Relaxed structures from a DFT study of interstitial H in amorphous In-Ga oxide (In:Ga = 3:1)

They can include metastable forms and reference structures, such as a clean host or a free molecule. Learned potentials proposed many of the starting structures, and made any amorphous part.

A periodic cell (Ga18HIn54O108, charge +1), relaxed in HSE06:
181
Lattice="13.2832 0 0 0 13.2832 0 0 0 13.2832" pbc="T T T"
O 13.164 0.4 0.046
O 6.948 4.734 0.038
In 10.93 2.073 0.137
In 0.747 2.559 0.072
O 5.082 2.263 0.246
O 4.031 4.773 0.281
O 12.976 5.244 0.298
O 12.915 11.102 0.294
O 10.295 11.465 0.265
O 5.689 7.543 0.38
In 12.198 7.27 0.805
O 5.255 12.686 0.916
Ga 9.372 12.777 1.227
In 9.477 5.447 1.303
Ga 11.373 10.176 1.323
In 3.638 1.187 1.436
O 2.141 12.944 1.426
O 3.021 8.769 1.488
Ga 8.346 8.874 1.495
O 12.353 2.84 1.576
O 10.533 0.81 1.72
O 7.483 1.563 1.711
In 6.621 3.44 1.651
O 6.793 9.808 1.726
O 1.991 2.91 1.929
In 2.858 10.975 1.903
O 8.581 7.164 2.076
In 5.105 8.496 2.136
In 0.112 12.558 2.054
In 3.26 4.649 2.326
O 12.207 8.717 2.347
O 11.238 6.013 2.417
O 9.734 9.656 2.422
In 12.935 4.711 2.46
O 1.44 5.731 2.521
In 6.388 11.674 2.484
O 8.142 4.537 2.667
O 4.976 3.561 2.844
O 11.719 11.471 2.755
O 4 6.555 2.942
O 4.577 10.601 2.91
O 1.157 10.94 2.911
O 8.56 12.352 2.878
In 2.131 7.638 3.036
In 11.613 1.868 3.376
O 3.357 1.063 3.452
O 13.264 0.638 3.695
In 7.946 1.013 3.729
In 10.675 7.888 3.653
In 7.569 6.214 3.77
O 6.222 7.873 3.86
O 6.13 13.136 3.92
In 1.628 2.253 4.007
In 10.044 11.236 3.992
In 13.137 9.979 4.069
O 9.762 2.088 4.197
O 12.916 3.441 4.219
O 0.68 8.078 4.366
O 3.597 8.617 4.447
Ga 4.465 0.194 4.582
Ga 4.613 7.017 4.684
O 8.82 7.75 4.8
Ga 4.436 10.232 4.821
O 7.091 2.541 4.907
In 5.14 3.49 4.923
O 2.991 3.849 4.866
O 11.276 9.605 4.888
O 6.298 10.392 4.937
O 5.714 5.548 4.963
Ga 7.372 8.866 5.219
O 11.404 6.758 5.285
O 3.737 11.934 5.263
In 8.985 3.461 5.498
O 8.759 10.391 5.504
O 8.281 5.353 5.567
O 0.422 11.227 5.728
O 10.966 12.336 5.72
O 8.236 0.223 5.936
O 1.495 1.408 5.943
O 4.598 1.562 5.862
In 13.077 13.247 5.866
In 13.27 7.148 6.067
O 11.804 1.672 6.271
O 3.546 6.689 6.316
In 7.294 11.688 6.266
In 12.418 3.677 6.409
O 0.61 5.202 6.441
In 9.744 6.634 6.551
In 2.604 4.863 6.698
O 6.541 7.946 6.657
O 4.276 9.755 6.741
In 10.517 10.259 6.723
O 10.487 4.475 6.844
In 10.081 0.64 6.912
In 6.705 1.593 6.879
Ga 3.042 1.682 6.899
In 6.556 5.794 6.916
O 5.948 3.718 7.031
O 1.306 8.626 7.025
Ga 3.107 8.334 7.083
O 5.839 12.798 7.224
Ga 0.682 10.369 7.309
In 3.887 11.799 7.347
O 8.776 2.394 7.396
O 10.194 8.391 7.668
O 3.096 3.226 7.902
O 13.14 12.841 8.023
O 3.224 0.356 8.135
O 12.605 6.929 8.117
O 7.391 10.533 8.065
O 8.331 5.992 8.182
O 12.303 10.071 8.151
O 9.913 11.681 8.197
In 5.835 9.16 8.305
O 2.057 11.087 8.294
O 12.9 3.792 8.542
In 9.204 4.097 8.61
O 5.441 5.763 8.768
Ga 11.668 8.359 8.768
O 6.162 1.627 8.905
O 3.761 8.348 8.874
Ga 0.14 5.541 8.979
In 5.513 3.571 9.117
O 2.057 5.42 9.09
O 10.749 0.871 9.21
O 4.797 11.116 9.205
In 11.667 12.048 9.2
In 1.518 13.165 9.186
Ga 8.549 11.065 9.349
In 5.902 12.934 9.39
O 6.85 8.192 9.84
In 12.132 2.378 9.9
In 2.127 3.375 9.85
O 7.394 4.243 9.895
Ga 7.198 6.308 9.868
O 7.903 12.714 9.946
O 0.879 1.718 9.971
In 3.878 6.552 9.971
In 3.016 10.257 10.026
O 10.287 3.637 10.331
O 11.514 8.409 10.543
In 9.154 0.903 10.645
O 4.096 3.412 10.657
O 12.963 5.634 10.759
O 9.332 10.39 10.831
O 2.432 12.318 10.801
O 1.434 9.441 11.017
O 12.373 11.604 11.03
O 8.603 6.315 11.13
O 5.655 6.37 11.264
H 4.429 0.508 11.442
O 5.242 13.267 11.447
O 4.298 9.419 11.602
In 9.818 8.002 11.705
In 8.25 4.112 11.775
O 2.915 6.829 11.757
In 6.25 8.534 11.827
In 12.838 9.564 11.815
O 6.643 10.628 11.839
O 7.916 1.982 11.862
In 11.456 4.814 11.942
O 12.338 2.85 11.992
O 1.855 3.878 12.022
O 10.602 0.489 12.085
In 1.17 5.896 12.226
Ga 8.422 10.878 12.367
Ga 3.7 3.228 12.479
In 4.876 11.381 12.493
Ga 11.786 12.382 12.618
In 1.714 12.762 12.636
In 2.572 8.725 12.676
O 2.638 1.543 12.81
O 8.387 8.996 12.92
Ga 5.447 5.829 13.008
O 10.552 6.42 12.961
O 0.621 7.863 13.034
In 6.635 0.836 13.143
O 11.267 8.974 13.115
O 2.923 10.994 13.12
O 9.836 3.856 13.206
O 8.012 12.506 13.275

A periodic cell (Ga18HIn54O108, charge +1), relaxed in r2SCAN:
181
Lattice="13.2832 0 0 0 13.2832 0 0 0 13.2832" pbc="T T T"
O 13.171 0.421 0.034
O 7.952 12.441 0.044
In 10.879 2.092 0.132
In 0.73 2.544 0.092
O 6.981 4.769 0.082
O 5.114 2.318 0.245
O 12.911 11.123 0.244
O 3.973 4.783 0.302
O 12.896 5.211 0.301
O 10.305 11.457 0.259
O 5.674 7.524 0.4
O 0.976 7.617 0.389
In 12.168 7.238 0.782
O 5.154 12.682 0.978
Ga 9.342 12.777 1.21
In 9.359 5.467 1.26
Ga 11.431 10.175 1.292
O 2.153 13.006 1.426
In 3.687 1.217 1.456
O 3.144 8.898 1.487
Ga 8.353 8.874 1.497
O 12.322 2.804 1.578
In 6.638 3.375 1.637
O 10.537 0.778 1.713
O 7.486 1.478 1.678
O 6.819 9.816 1.757
O 2.007 2.858 1.936
In 2.988 11.094 1.89
In 0.151 12.554 2.017
O 8.418 7.145 2.051
In 5.125 8.528 2.141
In 3.236 4.612 2.404
O 11.138 6.039 2.402
In 1.803 7.561 2.435
O 12.295 8.684 2.351
O 9.802 9.592 2.395
In 6.405 11.72 2.435
In 12.79 4.671 2.484
O 1.338 5.558 2.614
O 8.135 4.492 2.711
O 11.771 11.44 2.744
O 4.979 3.524 2.837
O 1.215 10.909 2.806
O 3.812 6.625 2.909
O 8.578 12.319 2.881
O 4.626 10.624 3.012
In 11.605 1.805 3.379
O 3.368 1.047 3.485
In 10.675 7.898 3.639
O 0.012 0.614 3.692
In 7.946 0.984 3.729
In 7.481 6.212 3.759
O 6.084 7.895 3.929
In 1.625 2.245 4.008
In 13.203 9.987 4.02
In 10.077 11.23 3.976
O 6.145 13.112 3.963
O 9.771 2.022 4.245
O 12.863 3.402 4.229
O 1.027 8.159 4.297
Ga 4.482 0.192 4.612
Ga 4.464 6.974 4.63
H 2.49 8.619 4.602
O 3.504 8.714 4.569
O 3.003 3.858 4.842
O 8.799 7.752 4.763
O 7.093 2.529 4.897
In 5.149 3.464 4.924
O 5.648 5.549 4.915
O 11.347 9.589 4.879
Ga 4.473 10.306 4.897
O 6.319 10.394 5.029
O 11.475 6.768 5.242
Ga 7.369 8.864 5.265
In 8.969 3.485 5.446
O 3.734 11.967 5.352
O 8.796 10.386 5.489
O 8.252 5.374 5.551
O 0.484 11.231 5.674
O 11.003 12.35 5.688
In 13.105 13.252 5.84
O 8.245 0.219 5.928
O 4.625 1.55 5.902
O 1.511 1.427 5.968
In 0.083 7.167 5.967
O 11.849 1.687 6.303
O 0.641 5.204 6.331
O 3.529 6.708 6.311
In 7.341 11.686 6.334
In 12.436 3.706 6.41
In 9.763 6.631 6.518
In 2.613 4.856 6.71
O 6.575 7.95 6.708
In 10.544 10.258 6.707
O 10.493 4.505 6.81
O 4.309 9.754 6.803
In 10.092 0.68 6.856
In 6.724 1.582 6.906
Ga 3.062 1.667 6.924
In 6.532 5.818 6.891
O 5.95 3.735 7.01
O 1.326 8.649 6.969
Ga 3.127 8.338 7.151
Ga 0.692 10.401 7.277
O 5.89 12.8 7.332
O 8.784 2.415 7.367
In 3.946 11.808 7.441
O 10.215 8.378 7.636
O 3.14 3.222 7.921
O 13.17 12.803 7.964
O 12.662 6.936 8.069
O 12.323 10.084 8.136
O 7.448 10.469 8.073
O 3.25 0.374 8.196
O 8.335 6.011 8.161
O 9.895 11.683 8.162
O 2.069 11.053 8.294
In 5.838 9.177 8.364
O 12.96 3.849 8.573
In 9.192 4.115 8.585
Ga 11.706 8.352 8.713
O 5.438 5.787 8.754
O 6.233 1.675 8.944
O 3.722 8.322 8.929
Ga 0.166 5.61 9.046
In 5.484 3.585 9.099
O 2.075 5.439 9.05
In 11.642 12.117 9.14
O 10.758 0.9 9.168
In 1.508 13.152 9.18
O 4.8 11.086 9.285
Ga 8.565 11.055 9.365
In 5.875 13.004 9.539
In 2.103 3.381 9.843
Ga 7.198 6.302 9.842
In 12.135 2.402 9.892
O 7.383 4.257 9.872
O 6.874 8.179 9.863
O 0.87 1.701 9.979
In 3.871 6.49 10.007
In 2.957 10.189 10.046
O 7.942 12.703 9.953
O 10.297 3.65 10.305
O 11.523 8.435 10.491
In 9.143 0.953 10.595
O 4.074 3.571 10.661
O 13.005 5.74 10.829
O 9.359 10.351 10.842
O 2.304 12.188 10.774
O 12.348 11.722 10.986
O 8.613 6.304 11.102
O 1.357 9.296 11.097
O 5.657 6.338 11.288
O 5.319 13.265 11.506
In 9.804 8.024 11.635
O 4.281 9.402 11.581
In 12.753 9.75 11.685
In 8.225 4.126 11.76
O 2.892 6.849 11.769
In 6.231 8.5 11.847
O 6.652 10.56 11.849
O 7.941 2.006 11.872
In 11.439 4.837 11.92
O 12.318 2.861 11.989
O 1.828 3.854 12.018
O 10.559 0.505 12.082
In 1.233 5.838 12.362
Ga 8.415 10.858 12.373
In 4.865 11.446 12.364
Ga 3.708 3.212 12.471
Ga 11.779 12.451 12.623
In 1.794 12.836 12.614
In 2.611 8.753 12.721
O 2.641 1.575 12.818
O 10.508 6.458 12.943
O 8.439 8.984 12.938
In 6.566 0.792 13.028
Ga 5.424 5.805 13.04
O 11.39 8.959 13.073
O 2.928 11.031 13.092
O 9.819 3.884 13.194

A periodic cell (Ga18HIn54O108, charge +1), relaxed in HSE06:
181
Lattice="13.2832 0 0 0 13.2832 0 0 0 13.2832" pbc="T T T"
O 7.971 12.427 0.046
O 13.17 0.431 0.06
In 0.732 2.527 0.089
O 6.958 4.735 0.068
In 10.876 2.128 0.157
O 12.958 11.148 0.225
O 5.099 2.288 0.258
O 3.967 4.761 0.285
O 12.891 5.23 0.302
O 10.359 11.473 0.316
O 5.647 7.507 0.387
O 0.999 7.586 0.408
In 12.185 7.255 0.777
O 5.169 12.675 0.956
Ga 9.37 12.789 1.204
In 9.39 5.486 1.277
Ga 11.462 10.179 1.298
In 3.69 1.159 1.427
O 2.157 12.969 1.436
O 3.15 8.877 1.475
Ga 8.369 8.867 1.532
O 12.324 2.824 1.577
In 6.647 3.382 1.644
O 7.477 1.495 1.681
O 10.468 0.863 1.765
O 6.832 9.793 1.81
O 2 2.854 1.934
In 2.974 11.048 1.889
O 8.379 7.122 2.035
In 0.163 12.548 2.043
In 5.132 8.514 2.132
In 3.24 4.602 2.374
O 11.156 6.058 2.407
In 1.816 7.539 2.439
O 12.307 8.688 2.354
O 9.822 9.572 2.424
In 6.401 11.704 2.41
In 12.8 4.682 2.479
O 1.351 5.54 2.605
O 8.164 4.494 2.72
O 11.788 11.439 2.748
O 5.011 3.608 2.843
O 1.221 10.911 2.828
O 3.802 6.616 2.916
O 8.592 12.321 2.873
O 4.621 10.614 3.004
In 11.605 1.824 3.362
O 3.4 1.067 3.455
O 0.003 0.634 3.684
In 7.923 0.965 3.709
In 10.711 7.917 3.659
In 7.477 6.221 3.751
O 6.075 7.879 3.924
O 6.128 13.108 3.901
In 1.644 2.232 3.983
In 13.22 9.984 4.035
In 10.085 11.221 3.97
O 12.813 3.418 4.221
O 1.03 8.153 4.283
O 9.811 1.941 4.404
Ga 4.487 0.189 4.591
Ga 4.46 6.963 4.629
H 2.509 8.625 4.596
O 3.515 8.713 4.589
O 8.806 7.762 4.746
O 3.009 3.832 4.845
O 7.091 2.531 4.854
In 5.15 3.472 4.919
O 5.647 5.552 4.939
O 11.363 9.615 4.889
Ga 4.492 10.308 4.895
O 6.335 10.386 5.041
O 11.488 6.804 5.264
Ga 7.373 8.854 5.267
In 8.908 3.529 5.405
O 3.765 11.968 5.356
O 8.237 5.411 5.544
O 8.815 10.396 5.505
O 11.001 12.394 5.636
O 0.478 11.247 5.676
In 13.135 13.263 5.847
O 8.172 0.206 5.886
O 1.551 1.392 5.913
O 4.644 1.545 5.882
In 0.099 7.181 5.978
O 0.639 5.212 6.304
O 3.511 6.702 6.304
O 11.933 1.701 6.379
In 12.413 3.745 6.401
In 7.351 11.661 6.362
In 10.072 0.815 6.508
In 9.76 6.637 6.511
In 2.6 4.849 6.681
O 6.581 7.947 6.71
In 10.554 10.244 6.72
O 10.467 4.516 6.772
O 4.32 9.759 6.806
In 6.716 1.579 6.895
Ga 3.074 1.669 6.898
In 6.524 5.819 6.902
O 1.336 8.674 6.935
O 5.971 3.724 7.006
Ga 3.127 8.346 7.132
O 8.786 2.431 7.307
Ga 0.691 10.422 7.284
O 5.901 12.785 7.343
In 3.955 11.81 7.446
O 10.23 8.356 7.629
O 3.119 3.226 7.885
O 13.209 12.774 7.965
O 12.712 6.96 8.087
O 12.331 10.07 8.113
O 7.439 10.467 8.099
O 3.237 0.373 8.165
O 8.326 5.993 8.158
O 9.925 11.61 8.196
O 2.086 11.05 8.291
In 5.828 9.179 8.354
O 12.904 3.89 8.553
In 9.2 4.106 8.57
Ga 11.717 8.356 8.713
O 5.427 5.757 8.758
O 6.229 1.663 8.92
O 3.712 8.317 8.911
In 5.515 3.575 9.107
O 2.073 5.414 9.067
Ga 0.168 5.611 9.063
In 11.628 12.226 9.114
In 1.522 13.181 9.185
O 10.794 0.938 9.327
O 4.789 11.098 9.295
Ga 8.589 11.031 9.374
In 5.913 12.993 9.533
In 2.141 3.377 9.835
Ga 7.197 6.297 9.843
O 0.875 1.745 9.928
In 12.141 2.459 9.901
O 7.399 4.253 9.876
O 6.808 8.16 9.86
In 3.857 6.501 9.986
In 2.933 10.196 10.04
O 7.965 12.674 9.982
O 10.308 3.742 10.3
O 11.494 8.448 10.486
In 9.164 0.899 10.668
O 4.089 3.494 10.656
O 13.012 5.734 10.844
O 2.247 12.192 10.785
O 9.283 10.292 10.875
O 12.256 11.734 10.977
O 8.58 6.332 11.125
O 1.334 9.328 11.11
O 5.62 6.318 11.281
O 5.365 13.241 11.498
O 4.229 9.398 11.561
In 12.722 9.782 11.646
O 2.856 6.849 11.734
In 9.791 8.038 11.651
In 8.234 4.13 11.76
In 6.146 8.468 11.826
O 7.944 2.006 11.87
In 11.439 4.859 11.925
O 12.306 2.872 12.001
O 1.834 3.833 12.025
O 6.591 10.494 11.955
O 10.508 0.496 12.217
In 1.236 5.812 12.364
Ga 8.354 10.821 12.395
In 4.836 11.455 12.353
Ga 3.705 3.176 12.472
Ga 11.782 12.456 12.643
In 1.752 12.792 12.639
In 2.581 8.737 12.711
O 2.625 1.542 12.825
O 10.516 6.477 12.947
In 6.575 0.789 13.031
Ga 5.419 5.782 13.033
O 8.483 8.996 12.992
O 11.434 8.974 13.077
O 2.933 11.027 13.098
O 9.815 3.911 13.202

A periodic cell (Ga18HIn54O108, charge +1), relaxed in r2SCAN:
181
Lattice="13.2832 0 0 0 13.2832 0 0 0 13.2832" pbc="T T T"
O 7.94 12.445 0.037
O 13.149 0.407 0.057
In 10.91 2.087 0.132
In 0.74 2.586 0.107
O 6.954 4.755 0.061
O 5.091 2.319 0.238
O 3.967 4.814 0.255
O 12.983 5.304 0.304
O 12.912 11.082 0.284
O 10.315 11.518 0.289
O 5.617 7.546 0.366
In 12.196 7.299 0.797
O 5.125 12.673 0.958
Ga 9.324 12.814 1.216
In 9.463 5.451 1.289
Ga 11.356 10.201 1.34
In 3.688 1.185 1.432
O 2.15 12.968 1.399
O 3.038 8.785 1.54
Ga 8.356 8.88 1.5
O 12.334 2.878 1.584
In 6.644 3.383 1.633
O 10.531 0.813 1.716
O 7.473 1.479 1.658
O 6.808 9.813 1.734
In 2.917 11.036 1.896
O 1.962 2.956 1.953
In 0.137 12.564 2.046
O 8.531 7.153 2.054
In 5.135 8.507 2.144
In 3.264 4.668 2.332
O 12.24 8.74 2.341
O 11.227 6.04 2.418
O 9.747 9.65 2.435
In 6.388 11.704 2.435
In 12.94 4.74 2.485
O 1.443 5.779 2.51
O 8.165 4.493 2.674
O 4.973 3.533 2.822
O 11.753 11.472 2.781
O 4.599 10.578 2.944
O 1.205 10.954 2.91
O 8.561 12.344 2.881
O 4.018 6.576 2.961
In 2.146 7.666 3.092
In 11.625 1.87 3.38
O 3.344 1.065 3.453
O 0.011 0.648 3.696
In 7.945 1.003 3.717
In 10.702 7.883 3.663
In 7.574 6.194 3.762
O 6.23 7.888 3.876
O 6.126 13.133 3.922
In 1.634 2.27 4.02
In 10.047 11.248 3.996
In 13.148 10.002 4.053
O 9.767 2.074 4.181
O 12.934 3.459 4.238
O 0.659 8.085 4.388
Ga 4.461 0.194 4.575
O 3.569 8.612 4.564
Ga 4.646 7.017 4.702
O 8.836 7.739 4.793
Ga 4.452 10.239 4.842
O 7.1 2.537 4.9
In 5.147 3.474 4.909
O 2.995 3.868 4.867
O 5.745 5.532 4.926
O 11.295 9.589 4.899
O 6.31 10.395 4.963
Ga 7.396 8.872 5.216
O 11.42 6.719 5.289
O 3.739 11.941 5.278
In 9.012 3.45 5.488
O 8.774 10.382 5.497
O 8.307 5.342 5.568
O 0.457 11.225 5.717
O 10.994 12.324 5.72
O 8.261 0.214 5.908
O 4.604 1.547 5.872
In 13.096 13.244 5.857
O 1.5 1.428 5.979
In 13.269 7.158 6.093
O 11.809 1.669 6.238
O 3.606 6.662 6.335
In 7.311 11.69 6.287
In 12.45 3.659 6.424
O 0.621 5.21 6.514
In 9.758 6.63 6.564
O 6.551 7.927 6.638
In 2.631 4.858 6.729
In 10.526 10.257 6.728
O 4.319 9.773 6.767
In 10.094 0.624 6.92
In 6.724 1.58 6.89
Ga 3.061 1.67 6.922
O 10.522 4.467 6.874
In 6.574 5.779 6.897
O 5.939 3.713 7.014
Ga 3.139 8.339 7.02
O 1.328 8.614 7.055
Ga 0.703 10.367 7.299
O 5.893 12.821 7.295
O 8.789 2.382 7.393
In 3.961 11.83 7.363
O 10.189 8.396 7.691
O 3.137 3.211 7.935
O 7.457 10.47 8.036
O 13.154 12.838 8.009
O 12.596 6.934 8.138
O 3.272 0.372 8.191
O 8.349 5.997 8.181
O 12.325 10.072 8.16
O 9.917 11.686 8.197
In 5.865 9.149 8.295
O 2.096 11.091 8.256
O 13 3.734 8.582
In 9.209 4.087 8.61
O 5.474 5.772 8.751
Ga 11.665 8.371 8.786
O 6.247 1.667 8.937
O 3.749 8.323 8.853
Ga 0.16 5.527 8.95
In 5.495 3.569 9.107
O 2.081 5.429 9.062
O 10.768 0.866 9.175
O 4.857 11.103 9.211
In 11.678 12.052 9.2
In 1.539 13.124 9.184
Ga 8.549 11.059 9.351
In 5.867 13.011 9.529
In 2.095 3.353 9.849
O 6.862 8.179 9.845
In 12.15 2.339 9.936
O 7.393 4.248 9.885
Ga 7.2 6.298 9.851
In 3.888 6.498 9.945
In 3.085 10.203 9.936
O 7.928 12.703 9.952
O 0.897 1.642 10.061
O 10.304 3.61 10.329
H 1.268 8.382 10.44
In 9.148 0.94 10.597
O 11.522 8.418 10.566
O 4.078 3.544 10.655
O 12.973 5.671 10.736
O 1.287 9.316 10.696
O 9.306 10.351 10.847
O 2.334 12.133 10.793
O 12.38 11.612 11.044
O 8.595 6.306 11.13
O 5.626 6.356 11.27
O 5.28 13.269 11.497
O 2.801 6.946 11.642
O 4.227 9.407 11.565
In 9.775 8.024 11.689
In 8.233 4.114 11.776
In 6.213 8.52 11.825
O 6.575 10.588 11.835
O 7.939 1.992 11.871
In 11.442 4.84 11.909
In 12.753 9.62 11.87
O 10.619 0.52 12.036
O 12.347 2.884 12.013
O 1.834 3.885 12.004
In 1.176 5.888 12.233
Ga 8.337 10.863 12.354
In 4.789 11.467 12.375
Ga 3.702 3.222 12.462
Ga 11.777 12.417 12.633
In 1.74 12.831 12.602
O 2.611 1.584 12.837
In 2.605 8.745 12.761
O 10.551 6.439 12.946
O 8.346 8.987 12.927
In 6.549 0.794 13.011
Ga 5.438 5.812 13.021
O 0.605 7.992 12.956
O 11.19 8.985 13.15
O 2.835 10.941 13.099
O 9.833 3.873 13.194

A periodic cell (Ga18HIn54O108, charge +1), relaxed in HSE06:
181
Lattice="13.2832 0 0 0 13.2832 0 0 0 13.2832" pbc="T T T"
O 6.892 4.707 0.018
O 7.984 12.433 0.016
O 13.16 0.393 0.092
In 10.871 2.09 0.125
In 0.714 2.587 0.116
O 5.094 2.27 0.243
O 3.946 4.784 0.253
O 13.019 5.294 0.292
O 5.596 7.522 0.349
O 12.966 11.076 0.268
O 10.376 11.516 0.331
In 12.238 7.283 0.809
O 5.171 12.625 0.955
Ga 9.347 12.779 1.226
In 9.537 5.444 1.329
In 3.785 1.021 1.383
Ga 11.385 10.185 1.357
O 2.171 12.902 1.414
O 3.04 8.759 1.529
Ga 8.387 8.87 1.519
O 12.266 2.886 1.564
In 6.625 3.398 1.631
O 10.477 0.841 1.72
O 7.45 1.504 1.661
O 6.827 9.782 1.771
In 2.897 10.957 1.889
O 1.741 3.141 2.021
O 8.579 7.143 2.067
In 5.149 8.475 2.131
In 0.153 12.551 2.076
In 3.24 4.698 2.324
O 11.295 6.022 2.422
O 12.253 8.725 2.353
In 13.032 4.693 2.459
O 1.452 5.855 2.508
O 9.769 9.649 2.453
In 6.39 11.654 2.478
O 8.158 4.516 2.644
O 4.977 3.634 2.823
O 11.77 11.463 2.793
O 4.587 10.534 2.938
O 1.207 10.933 2.928
O 8.563 12.338 2.89
O 4.014 6.609 2.984
In 2.156 7.697 3.125
In 11.6 1.886 3.35
O 3.365 1.134 3.382
O 13.262 0.66 3.682
In 7.936 1.005 3.702
In 10.729 7.881 3.673
In 7.585 6.199 3.758
O 6.234 7.881 3.875
O 6.099 13.155 3.865
In 1.617 2.281 4
In 10.056 11.244 4.005
In 13.146 10.011 4.08
O 9.764 2.058 4.219
O 12.891 3.457 4.241
O 0.673 8.113 4.415
Ga 4.441 0.226 4.537
O 3.568 8.621 4.647
Ga 4.657 7.02 4.718
O 8.843 7.742 4.79
Ga 4.47 10.257 4.846
O 7.086 2.532 4.89
In 5.142 3.492 4.901
O 2.992 3.862 4.872
O 5.753 5.54 4.943
O 11.292 9.605 4.904
O 6.331 10.412 4.941
Ga 7.403 8.873 5.215
O 11.427 6.755 5.314
O 3.761 11.965 5.261
In 8.981 3.451 5.488
O 8.778 10.387 5.513
O 8.304 5.347 5.558
O 0.437 11.252 5.726
O 10.976 12.34 5.725
O 4.593 1.559 5.843
O 8.239 0.217 5.916
O 1.514 1.402 5.922
In 13.085 13.264 5.865
In 13.28 7.176 6.109
O 11.823 1.675 6.292
O 3.601 6.657 6.341
In 7.316 11.687 6.303
In 12.419 3.686 6.405
O 0.613 5.222 6.488
In 9.752 6.632 6.553
O 6.545 7.932 6.631
In 2.613 4.864 6.707
In 10.527 10.252 6.736
O 4.346 9.819 6.774
In 10.084 0.654 6.881
In 6.707 1.585 6.88
Ga 3.048 1.687 6.892
O 10.496 4.477 6.855
In 6.573 5.776 6.902
O 5.941 3.711 7.016
Ga 3.15 8.374 6.953
O 1.343 8.65 7.038
Ga 0.704 10.393 7.305
O 5.895 12.824 7.291
O 8.783 2.394 7.385
In 3.965 11.86 7.357
O 10.208 8.383 7.682
O 3.099 3.222 7.904
O 7.442 10.479 8.048
O 13.173 12.826 8.019
O 3.245 0.387 8.157
O 8.341 5.99 8.175
O 12.648 6.965 8.159
O 12.326 10.073 8.155
O 9.934 11.66 8.216
In 5.859 9.154 8.284
O 2.106 11.111 8.255
O 12.938 3.766 8.546
In 9.215 4.091 8.607
O 5.467 5.755 8.752
O 3.753 8.343 8.813
Ga 11.671 8.377 8.791
O 6.215 1.667 8.914
Ga 0.155 5.521 8.957
In 5.514 3.573 9.12
O 2.074 5.413 9.084
O 10.774 0.873 9.196
O 4.839 11.145 9.224
In 11.689 12.068 9.194
In 1.546 13.15 9.19
Ga 8.553 11.06 9.351
In 5.877 13.023 9.53
In 2.133 3.352 9.847
O 6.818 8.168 9.835
In 12.148 2.372 9.915
O 7.405 4.253 9.892
Ga 7.202 6.298 9.85
In 3.879 6.538 9.906
In 3.077 10.218 9.92
O 7.93 12.707 9.939
O 0.892 1.684 10.004
O 10.323 3.655 10.313
H 1.263 8.404 10.427
In 9.175 0.896 10.62
O 11.502 8.431 10.569
O 4.091 3.451 10.663
O 12.972 5.651 10.74
O 1.287 9.329 10.695
O 2.298 12.158 10.811
O 9.262 10.343 10.855
O 12.342 11.599 11.046
O 8.577 6.324 11.147
O 5.594 6.353 11.254
O 4.199 9.393 11.533
O 5.332 13.245 11.512
O 2.8 6.929 11.623
In 9.791 8.006 11.725
In 8.232 4.121 11.782
In 6.165 8.487 11.806
O 7.976 1.987 11.859
In 11.455 4.828 11.918
In 12.75 9.616 11.869
O 6.541 10.529 11.902
O 12.33 2.866 12.01
O 1.834 3.852 11.997
O 10.622 0.504 12.067
In 1.188 5.861 12.206
Ga 8.303 10.828 12.358
In 4.786 11.46 12.366
Ga 3.692 3.179 12.481
Ga 11.793 12.407 12.648
In 1.705 12.78 12.638
In 2.602 8.722 12.744
O 2.59 1.578 12.935
O 0.615 7.98 12.934
In 6.602 0.791 13.008
Ga 5.404 5.788 12.995
O 10.584 6.426 12.958
O 8.38 8.984 12.955
O 2.864 10.919 13.095
O 9.822 3.887 13.19
O 11.225 8.969 13.169
